Relaxed structures: amorphous Si45Ge22Se33

A learned potential made each cell by melting and quenching, and DFT then relaxed it at 0 K.

A cell of the glass, with its volume free (22 Ge, 33 Se and 45 Si atoms), relaxed in r2SCAN+rVV10:
100
Lattice="13.4131 0 0 0 13.4131 0 0 0 13.4131" pbc="T T T"
Si 10.147 5.296 0.034
Se 0.506 7.192 0.135
Si 3.56 8.978 0.45
Se 12.674 2.759 0.542
Si 1.579 2.17 0.57
Si 7.625 1.038 0.71
Si 7.405 3.406 1.011
Si 3.722 5.135 1.069
Si 8.732 8.146 1.057
Si 12.368 10.777 1.182
Si 1.736 8.319 1.687
Si 9.698 0.473 1.755
Se 8.458 10.419 1.768
Se 4.812 10.334 1.866
Se 5.923 0.336 2.077
Ge 9.311 4.385 2.11
Si 5.583 4.22 2.229
Si 10.357 11.645 2.257
Se 2.647 2.228 2.556
Se 12.909 5.13 2.656
Se 6.322 6.418 2.693
Ge 2.617 6.406 2.807
Si 0.32 9.828 2.876
Si 12.44 2.908 2.956
Si 10.192 2.354 3.106
Ge 8.889 6.729 3.213
Si 7.538 13.403 3.675
Si 0.918 2.008 4.021
Si 4.525 7.085 4.006
Si 4.705 9.374 3.986
Se 1.706 11.44 3.977
Se 12.214 8.589 4.09
Se 5.565 3.19 4.269
Si 0.97 5.659 4.352
Se 11.238 11.842 4.436
Si 8.822 1.72 4.865
Se 6.722 9.783 4.937
Se 10.857 5.054 5.321
Si 6.519 12.072 5.337
Ge 1.166 0.069 5.458
Se 3.536 0.549 5.506
Ge 1.719 3.713 5.485
Ge 3.073 10.193 5.648
Si 4.079 4.107 5.745
Si 0.017 7.36 5.675
Si 10.042 13.328 5.749
Se 4.275 6.417 6.151
Ge 9.188 3.605 6.42
Si 4.429 12.099 6.444
Si 8.222 12.38 6.849
Se 7.606 5.264 6.858
Si 1.306 8.935 6.917
Si 11.832 6.178 7.064
Se 8.634 8.344 7.274
Se 13.099 10.542 7.313
Ge 11.338 0.694 7.647
Ge 0.336 0.84 7.721
Si 1.043 3.195 7.697
Ge 4.781 3.455 7.939
Ge 10.648 2.953 8.222
Se 7.894 0.694 8.336
Ge 8.323 10.504 8.268
Si 12.579 4.398 8.427
Si 10.481 7.582 8.469
Se 5.04 9.008 8.807
Se 4.516 12.464 8.778
Ge 5.604 1.331 8.919
Ge 6.187 5.299 8.902
Se 1.665 7.753 8.871
Si 11.814 9.421 8.87
Se 2.698 3.568 9.192
Ge 6.298 10.915 9.602
Si 10.175 10.9 9.614
Si 10.977 13.02 9.726
Se 1.296 0.027 9.758
Si 9.496 2.964 10.282
Si 3.384 8.493 10.265
Ge 7.239 3.743 10.571
Se 13.016 4.866 10.619
Si 9.813 7.002 10.725
Se 7.587 7.721 10.704
Si 12.973 12.267 10.723
Ge 12.636 9.898 11.037
Ge 10.677 4.747 11.233
Se 3.764 6.446 11.152
Si 9.814 0.883 11.293
Ge 5.704 1.882 11.362
Si 7.519 0.344 11.847
Se 2.999 10.115 11.879
Se 10.288 10.634 11.894
Se 6.777 11.494 11.894
Ge 7.786 4.968 12.673
Se 2.559 3.919 12.868
Si 7.055 7.24 12.949
Si 10.412 7.608 12.966
Ge 13.011 12.634 13.084
Si 4.682 6.992 13.199
Si 12.382 8.83 13.162
Se 1.865 0.048 13.277
Ge 11.19 0.836 13.311

A cell of the glass, with its volume free (22 Ge, 33 Se and 45 Si atoms), relaxed in r2SCAN+rVV10:
100
Lattice="13.4213 0 0 0 13.4213 0 0 0 13.4213" pbc="T T T"
Si 10.957 6.717 0.162
Si 0.535 3.153 0.525
Se 12.441 8.332 0.67
Si 3.369 9.808 0.67
Si 9.197 11.68 0.679
Si 3.886 7.522 0.755
Ge 5.395 11.015 0.813
Si 10.269 3.331 0.949
Si 7.358 7.52 0.862
Si 4.392 2.992 1.123
Si 11.226 12.744 1.061
Si 1.315 5.218 1.28
Si 6.706 3.069 1.45
Si 3.575 0.782 1.557
Si 7.288 0.865 1.912
Si 6.782 9.477 1.997
Si 11.077 1.421 2.088
Si 10.54 5.394 2.107
Si 0.89 11.905 2.15
Si 5.43 12.904 2.291
Ge 13.328 6.845 2.42
Si 13.38 2.009 2.547
Ge 3.217 4.546 2.573
Se 8.747 10.51 2.596
Se 8.342 6.266 2.674
Si 2.351 10.174 2.771
Se 12.153 11.507 2.796
Si 1.739 0.484 3.025
Si 3.833 6.885 2.98
Si 9.165 1.13 3.396
Si 7.207 4.235 3.448
Si 1.783 7.99 3.41
Ge 5.501 8.519 3.862
Ge 11.69 6.131 4.23
Se 13.405 3.522 4.294
Se 8.997 3.194 4.443
Se 5.708 12.166 4.412
Ge 2.437 3.25 4.523
Ge 4.051 10.427 4.474
Se 10.515 8.42 4.696
Ge 3.116 0.863 5.067
Se 9.622 13.012 5.066
Ge 5.994 5.288 5.374
Se 1.007 8.067 5.601
Si 6.575 7.588 5.783
Si 3.627 4.838 5.895
Si 8.954 7.642 6.115
Ge 1.188 11.222 6.13
Se 6.454 1.261 6.521
Se 1.136 0.485 6.575
Se 9.506 5.455 6.732
Si 2.16 6.464 6.734
Se 3.492 10.699 6.77
Si 8.473 0.3 6.862
Se 0.417 5.005 7.365
Si 6.385 4.718 7.692
Se 11.759 12.722 7.802
Se 9.678 2.112 8.048
Se 4.122 3.831 8
Ge 5.714 8.336 8.075
Ge 7.293 2.636 8.317
Se 9.232 8.584 8.259
Ge 12.767 7.315 8.369
Se 8.155 12.045 8.355
Si 10.397 6.598 8.523
Se 3.101 7.532 8.536
Ge 0.324 11.502 8.534
Ge 1.639 0.226 8.971
Se 4.022 0.166 9.153
Se 6.597 6.28 9.278
Si 10.174 12.432 9.403
Ge 1.285 4.537 9.616
Ge 3.695 5.513 9.978
Se 12.824 9.822 10.042
Si 10.062 1.198 10.236
Se 9.883 5.067 10.193
Ge 0.77 2.164 10.289
Se 6.527 1.827 10.378
Se 3.302 10.388 10.594
Se 13.353 6.404 10.677
Se 7.258 10.239 11.02
Si 11.214 11.123 11.029
Si 4.085 12.452 11.169
Si 12.118 1.496 11.312
Si 8.386 1.913 11.746
Si 11.563 5.358 11.714
Si 6.178 11.942 12.181
Se 4.054 3.267 12.277
Ge 9.32 10.178 12.262
Si 2.015 2.167 12.359
Ge 1.637 9.731 12.351
Si 12.34 12.755 12.4
Se 9.038 7.705 12.604
Si 11.962 3.323 12.774
Si 2.75 0.026 12.881
Se 2.23 6.45 12.976
Ge 7.834 0.003 13.138
Ge 8.263 3.941 13.125
Se 5.714 6.522 13.123
Si 1 11.954 13.198

A cell of the glass, with its volume free (22 Ge, 33 Se and 45 Si atoms), relaxed in r2SCAN+rVV10:
100
Lattice="13.3968 0 0 0 13.3968 0 0 0 13.3968" pbc="T T T"
Ge 4.488 6.148 0.119
Si 1.628 2.314 0.413
Se 10.825 3.141 0.352
Si 2.073 6.78 0.614
Se 0.023 9.669 0.622
Ge 6.355 4.426 0.694
Si 2.22 9.09 0.73
Se 11.296 12.048 0.725
Si 9.308 13.176 1.033
Se 1.257 0.076 1.316
Si 8.365 7.994 1.916
Se 4.433 0.003 2.197
Ge 10.124 1.714 2.215
Ge 2.702 3.652 2.21
Si 6.242 10.482 2.187
Si 8.333 11.496 2.408
Si 5.063 3.414 2.489
Se 9.807 9.692 2.484
Si 7.599 4.712 2.746
Ge 1.399 5.734 2.67
Se 12.747 4.291 2.799
Se 9.458 6.179 2.851
Se 2.707 9.748 2.887
Se 6.358 8.328 2.954
Si 4.333 11.346 3.254
Si 0.51 0.793 3.448
Si 5.322 1.455 3.745
Si 8.774 2.967 3.728
Si 11.623 0.871 3.914
Ge 12.722 10.708 3.853
Si 1.859 2.576 4.129
Se 5.723 4.982 4.108
Ge 13.349 6.985 4.457
Ge 8.391 12.432 4.558
Si 7.469 1.277 4.684
Ge 10.862 12.135 4.866
Se 1.046 12.511 4.888
Si 0.075 3.763 4.955
Ge 10.724 6.447 5.183
Ge 3.702 1.924 5.444
Ge 10.072 3.936 5.548
Ge 0.306 9.153 5.606
Si 4.13 11.441 5.639
Si 11.877 2.304 5.769
Ge 6.64 11.436 5.975
Se 7.88 7.3 6.14
Se 4.132 6.828 6.216
Si 2.831 13.327 6.34
Se 0.346 5.519 6.376
Si 2.378 10.025 6.565
Ge 7.035 1.897 7
Ge 7.257 9.399 7.194
Si 11.156 12.425 7.188
Si 4.85 2.99 7.256
Si 8.62 3.757 7.444
Si 12.462 0.909 7.647
Se 12.404 8.592 7.605
Si 3.565 8.462 7.707
Si 5.02 5.333 7.759
Si 7.36 5.765 7.823
Si 6.959 12.887 7.838
Si 1.381 0.184 8.252
Si 12.363 10.769 8.325
Ge 1.341 11.161 8.475
Si 9.145 12.234 8.47
Se 9.054 9.932 8.675
Si 5.439 9.497 8.752
Se 5.283 11.819 9.213
Se 4.481 1.989 9.306
Se 2.233 7.366 9.274
Si 9.69 3.35 9.487
Se 1.048 3.69 9.513
Ge 11.217 1.481 9.653
Si 2.264 1.786 9.797
Se 7.962 6.778 9.805
Si 4.292 6.232 9.856
Si 5.964 7.83 10.305
Se 11.183 4.923 10.372
Se 7.689 3.285 10.499
Ge 1.647 9.627 10.503
Si 10.012 12.945 10.534
Si 11.644 11.184 10.566
Si 12.568 3.124 10.732
Se 11.112 9.061 11.401
Se 0.193 12.254 11.36
Se 4.092 4.76 11.53
Se 2.734 1.278 12.019
Si 13.29 8.68 11.957
Ge 3.491 9.446 12.105
Se 0.562 6.459 12.25
Se 8.064 10.755 12.209
Si 8.366 13.028 12.306
Se 6.413 0.743 12.363
Ge 5.768 8.101 12.639
Se 4.308 11.668 12.564
Si 12.819 2.411 12.944
Ge 7.826 2.746 12.884
Si 12.799 0.048 13.17
Se 8.199 7.29 13.207
Si 6.055 10.415 13.265

A cell of the glass, with its volume free (22 Ge, 33 Se and 45 Si atoms), relaxed in r2SCAN+rVV10:
100
Lattice="13.4059 0 0 0 13.4059 0 0 0 13.4059" pbc="T T T"
Ge 11.87 9.409 0.028
Si 6.599 8.135 0.132
Ge 7.918 10.203 0.077
Se 11.078 5.648 0.201
Se 7.682 6.068 0.176
Se 12.71 11.691 0.485
Ge 0.476 0.687 1.031
Se 6.654 12.024 1
Si 13.054 4.96 1.104
Si 9.832 9.857 1.449
Se 4.256 2.169 1.914
Si 5.918 3.788 1.922
Se 7.975 2.7 2.048
Se 13.394 8.837 2.137
Ge 2.932 9.075 2.107
Ge 5.45 8.428 2.211
Se 12.798 3.061 2.436
Se 2.569 5.844 2.586
Si 5.539 10.798 2.575
Se 9.68 7.936 2.748
Se 3.36 11.429 2.672
Ge 0.211 6.517 2.815
Se 10.882 0.133 2.962
Si 10.311 11.317 3.229
Ge 6.268 4.97 3.979
Ge 12.249 10.069 3.974
Si 4.168 1.798 4.147
Si 8.251 3.527 4.162
Se 10.039 4.983 4.224
Si 0.829 3.025 4.299
Si 6.243 7.399 4.259
Se 2.033 1.072 4.561
Si 2.4 4.798 4.605
Si 6.451 11.371 4.614
Si 8.423 8.382 4.717
Se 0.594 11.54 4.688
Si 8.659 10.804 4.854
Si 10.813 0.97 5.133
Si 4.481 3.898 5.139
Si 12.888 6.459 5.118
Ge 5.561 0.124 5.203
Se 2.529 8.418 5.327
Se 8.627 1.696 5.562
Si 12.406 2.694 5.737
Si 11.875 8.474 5.695
Si 11.47 4.831 6.042
Si 4.676 7.935 5.999
Si 1.578 6.433 6.062
Si 9.813 7.953 6.608
Ge 5.573 10.148 6.556
Ge 13.132 11.52 6.904
Se 4.003 12.195 6.878
Si 11.095 12.859 6.928
Si 9.101 11.659 7.017
Se 7.457 4.686 7.186
Si 5.176 4.311 7.299
Si 5.592 0.425 7.523
Se 13.015 9.242 7.523
Se 0.128 1.817 7.6
Si 4.431 6.46 7.917
Ge 10.911 6.264 8.036
Si 9.221 9.629 8.101
Si 2.179 5.884 8.247
Si 7.534 12.876 8.363
Ge 6.87 9.404 8.556
Si 11.671 0.895 8.681
Si 4.887 2.406 8.665
Se 1.293 11.978 8.695
Se 10.145 2.581 8.815
Ge 1.308 3.668 9.187
Ge 7.37 5.083 9.576
Ge 6.063 7.246 9.557
Si 8.532 1.144 9.685
Se 3.02 2.149 9.946
Si 12.507 7.13 9.984
Se 1.416 7.195 9.95
Si 6.8 11.328 10.002
Ge 6.764 2.749 10.135
Ge 9.658 5.649 10.062
Si 9.961 9.668 10.297
Si 13.365 11.365 10.482
Ge 3.524 9.734 10.641
Si 11.947 13.22 10.721
Si 12.164 9.332 10.852
Se 4.856 11.873 11
Se 9.052 7.764 11.204
Ge 13.145 3.509 11.288
Si 11.628 5.367 11.368
Si 9.682 13.363 11.375
Si 8.641 11.239 11.451
Ge 5.084 7.967 11.673
Se 4.11 5.807 12.248
Se 6.14 2.546 12.387
Ge 12.43 1.412 12.48
Si 1.17 11.59 12.486
Se 2.294 0.11 12.75
Se 2.244 9.594 12.835
Se 10.03 1.539 12.996
Se 1.219 4.531 12.954
Si 5.856 4.704 13.196

A cell of the glass, with its volume free (22 Ge, 33 Se and 45 Si atoms), relaxed in r2SCAN+rVV10:
100
Lattice="13.374 0 0 0 13.374 0 0 0 13.374" pbc="T T T"
Ge 0.929 13.313 0.016
Si 0.31 2.313 0.129
Si 1.572 5.719 0.133
Si 10.119 2.92 0.216
Se 6.862 5.649 0.437
Si 2.277 3.551 0.641
Ge 8.428 9.821 0.596
Ge 7.904 2.183 0.74
Se 10.478 6.538 0.796
Se 6.862 11.899 0.772
Si 6.006 3.596 1.064
Si 10.423 12.897 1.328
Si 3.748 9.82 1.604
Ge 11.977 3.191 1.698
Si 13.298 9.019 1.71
Se 4.248 0.615 1.862
Si 0.529 6.747 1.944
Si 4.048 7.469 1.856
Si 8.175 0.11 1.98
Si 0.92 12.472 2.216
Si 6.302 6.862 2.365
Ge 11.94 5.525 2.491
Si 5.757 10.644 2.469
Si 1.674 10.314 2.561
Ge 7.43 8.955 2.687
Si 2.813 3.925 2.911
Se 11.381 9.266 2.976
Ge 12.11 12.872 3.049
Si 2.466 6.256 3.165
Si 5.197 3.637 3.313
Si 2.489 0.375 3.394
Se 8.73 4.227 3.467
Ge 12.381 1.849 3.719
Si 7.138 0.272 4.093
Si 1.456 2.358 4.169
Ge 6.642 5.4 4.231
Si 10.395 5.519 4.435
Si 5.704 11.819 4.415
Ge 11.918 11.02 4.608
Se 5.807 2.016 4.848
Si 8.37 9.583 4.86
Ge 1.961 10.359 4.923
Ge 3.46 12.295 5.02
Se 13.235 6.948 5.335
Ge 5.309 8.096 5.307
Si 2.102 6.59 5.441
Ge 9.397 7.474 5.527
Ge 10.802 1.856 5.647
Si 9.802 11.224 5.613
Ge 8.921 0.113 5.679
Si 3.143 8.604 5.938
Ge 6.36 10.204 6.064
Si 10.51 4.133 6.399
Si 1.891 2.729 6.467
Ge 7.475 6.194 6.53
Ge 0.129 11.028 6.459
Se 2.969 4.794 6.687
Si 13.163 8.669 6.892
Se 12.231 0.756 7.241
Si 3.834 12.719 7.32
Se 8.521 4.238 7.496
Ge 5.189 6.602 7.455
Se 10.922 8.08 7.493
Se 7.809 0.137 7.839
Se 3.523 1.584 7.779
Si 9.925 10.219 7.803
Si 6.085 11.956 7.787
Si 0.006 2.615 7.854
Se 12.216 4.56 7.915
Si 2.949 9.141 8.205
Se 8.11 9.129 8.69
Se 2.515 11.408 8.735
Se 0.961 8.073 8.791
Se 11.178 11.382 9.314
Se 4.632 8.167 9.368
Se 9.809 2.142 9.782
Se 0.908 2.251 9.948
Ge 5.896 2.135 10.075
Se 5.843 11.651 10.075
Si 7.715 10.401 10.539
Se 10.055 5.696 10.651
Se 4.972 4.275 10.919
Si 9.662 11.618 11.053
Se 11.894 8.64 11.263
Si 9.476 0.538 11.379
Si 10.6 3.581 11.392
Se 3.928 1.203 11.548
Si 12.929 3.23 11.493
Se 0.209 5.576 11.569
Se 0.205 11.623 11.825
Se 7.292 0.998 12.054
Si 11.489 6.613 12.147
Se 7.249 8.812 12.143
Si 4.29 3.166 12.806
Se 3.79 10.568 12.775
Si 11.107 0.9 12.953
Se 3.449 6.927 12.987
Si 12.45 10 13.056
Ge 3.333 12.902 13.249
Si 10.373 11.02 13.294

A cell of the glass, with its volume free (22 Ge, 33 Se and 45 Si atoms), relaxed in r2SCAN+rVV10:
100
Lattice="13.4036 0 0 0 13.4036 0 0 0 13.4036" pbc="T T T"
Si 12.344 0.685 0.174
Se 2.462 1.842 0.213
Si 4.004 7.218 0.233
Ge 2.818 5.025 0.462
Ge 6.385 7.365 0.673
Si 12.588 10.253 0.674
Si 2.33 11.845 0.679
Si 4.709 11.981 0.857
Si 7.013 9.64 1.073
Si 10.287 13.382 1.075
Si 6.144 0.478 1.171
Si 1.089 0.317 1.309
Se 8.393 4.118 1.259
Si 4.326 1.953 1.494
Se 4.905 4.152 1.456
Si 13.075 5.949 1.789
Si 9.848 7.539 1.811
Ge 2.466 8.249 1.784
Si 1.143 10.21 1.905
Si 10.888 11.292 1.876
Ge 12.199 3.7 2.11
Ge 9.122 9.745 2.208
Ge 7.892 6.198 2.345
Si 5.517 10.616 2.589
Si 9.903 3.442 2.827
Se 1.743 6.085 2.808
Ge 9.602 1.086 3.036
Se 11.816 7.416 3.023
Si 7.252 0.54 3.289
Se 4.179 8.808 3.503
Si 1.444 0.863 3.584
Se 3.764 1.073 3.581
Ge 13.164 2.506 4.11
Si 0.532 10.761 4.089
Ge 11.643 11.57 4.176
Si 6.741 11.863 4.185
Si 5.876 3.733 4.251
Ge 8.487 10.298 4.523
Ge 11.418 0.594 4.644
Se 3.778 4.556 4.774
Ge 7.507 5.511 4.76
Si 9.415 4.152 5.035
Si 6.375 1.634 5.209
Si 1.477 12.541 5.211
Se 6.669 8.929 5.315
Se 1.043 8.967 5.483
Si 3.283 9.476 5.618
Ge 0.051 4.35 5.89
Si 5.699 12.73 6.128
Si 3.491 11.798 6.204
Ge 8.415 2.334 6.312
Si 10.029 10.413 6.336
Ge 11.149 5.032 6.474
Si 7.648 7.218 6.451
Ge 10.352 0.96 6.848
Se 11.505 7.374 6.884
Se 0.014 12.847 6.944
Si 3.763 4.169 6.98
Si 9.501 8.33 7.396
Se 3.636 1.925 7.587
Se 0.07 2.499 7.614
Si 1.813 5.293 7.595
Ge 4.142 8.246 7.551
Ge 12.185 10.795 7.723
Se 6.545 11.179 7.946
Ge 9.948 12.193 7.875
Si 6.105 6.922 8.17
Si 7.447 3.251 8.329
Si 5.583 4.683 8.286
Se 2.031 7.402 8.421
Se 2.813 11.65 8.444
Si 10.834 4.106 8.66
Ge 11.449 1.806 8.902
Si 4.554 10.259 8.885
Si 0.684 4.047 9.191
Ge 7.966 12.701 9.313
Se 8.776 4.829 9.405
Se 9.031 8.729 9.683
Si 3.646 2.446 9.827
Si 7.019 1.477 9.93
Se 12.325 5.184 10.087
Si 6.936 7.864 10.207
Se 4.581 4.453 10.348
Se 12.572 9.329 10.747
Se 4.951 0.817 10.82
Se 1.568 2.655 10.78
Si 5.275 9.395 10.946
Se 12.172 13.133 11.435
Se 8.509 2.092 11.561
Se 3.513 8.053 11.552
Se 8.008 11.704 11.675
Se 2.061 11.53 11.831
Se 7.053 6.336 11.953
Si 13.192 11.175 12.018
Si 6.043 10.79 12.665
Si 12.146 8.367 12.805
Se 10.095 7.37 12.929
Ge 8.205 0.318 13.137
Se 0.247 6.643 13.054
Se 12.269 2.945 13.213
